Relaxed crystal structures

IrIn4 (Im-3m), relaxed in r2SCAN:
{"group": "Im-3m", "cell": {"a": 6.244}, "sites": [["Ir", "2a", 0, 0, 0], ["In", "8c", 0.25, 0.25, 0.25]]}

IrIn4 (P4/mmm), relaxed in r2SCAN:
{"group": "P4/mmm", "cell": {"a": 4.538, "c": 5.957}, "sites": [["Ir", "1a", 0, 0, 0], ["In", "4i", 0, 0.5, 0.2583]]}

IrIn4 (Cmmm), relaxed in r2SCAN:
{"group": "Cmmm", "cell": {"a": 4.617, "b": 11.018, "c": 4.527}, "sites": [["Ir", "2a", 0, 0, 0], ["In", "4i", 0, 0.3652, 0], ["In", "4j", 0, 0.1448, 0.5]]}

IrIn4 (I4/mmm), relaxed in r2SCAN:
{"group": "I4/mmm", "cell": {"a": 4.49, "c": 12.164}, "sites": [["Ir", "2a", 0, 0, 0], ["In", "8g", 0, 0.5, 0.1295]]}

IrIn3 (I4/mmm), relaxed in r2SCAN:
{"group": "I4/mmm", "cell": {"a": 4.494, "c": 18.465}, "sites": [["Ir", "4e", 0, 0, 0.1614], ["In", "4d", 0, 0.5, 0.25], ["In", "8g", 0, 0.5, 0.079]]}

Ir2In5 (I4/mmm), relaxed in r2SCAN:
{"group": "I4/mmm", "cell": {"a": 4.502, "c": 30.996}, "sites": [["Ir", "4e", 0, 0, 0.096], ["Ir", "4e", 0, 0, 0.3006], ["In", "4d", 0, 0.5, 0.25], ["In", "8g", 0, 0.5, 0.0466], ["In", "8g", 0, 0.5, 0.1477]]}

Ir3In8 (Pm-3m), relaxed in PBE:
{"group": "Pm-3m", "cell": {"a": 6.369}, "sites": [["Ir", "3c", 0, 0.5, 0.5], ["In", "8g", 0.2476, 0.2476, 0.2476]]}

Ir5In12 (P4/mmm), relaxed in r2SCAN:
{"group": "P4/mmm", "cell": {"a": 4.491, "c": 18.746}, "sites": [["Ir", "2g", 0, 0, 0.1597], ["Ir", "2h", 0.5, 0.5, 0.3315], ["Ir", "1b", 0, 0, 0.5], ["In", "4i", 0, 0.5, 0.0775], ["In", "4i", 0, 0.5, 0.2459], ["In", "4i", 0, 0.5, 0.4152]]}
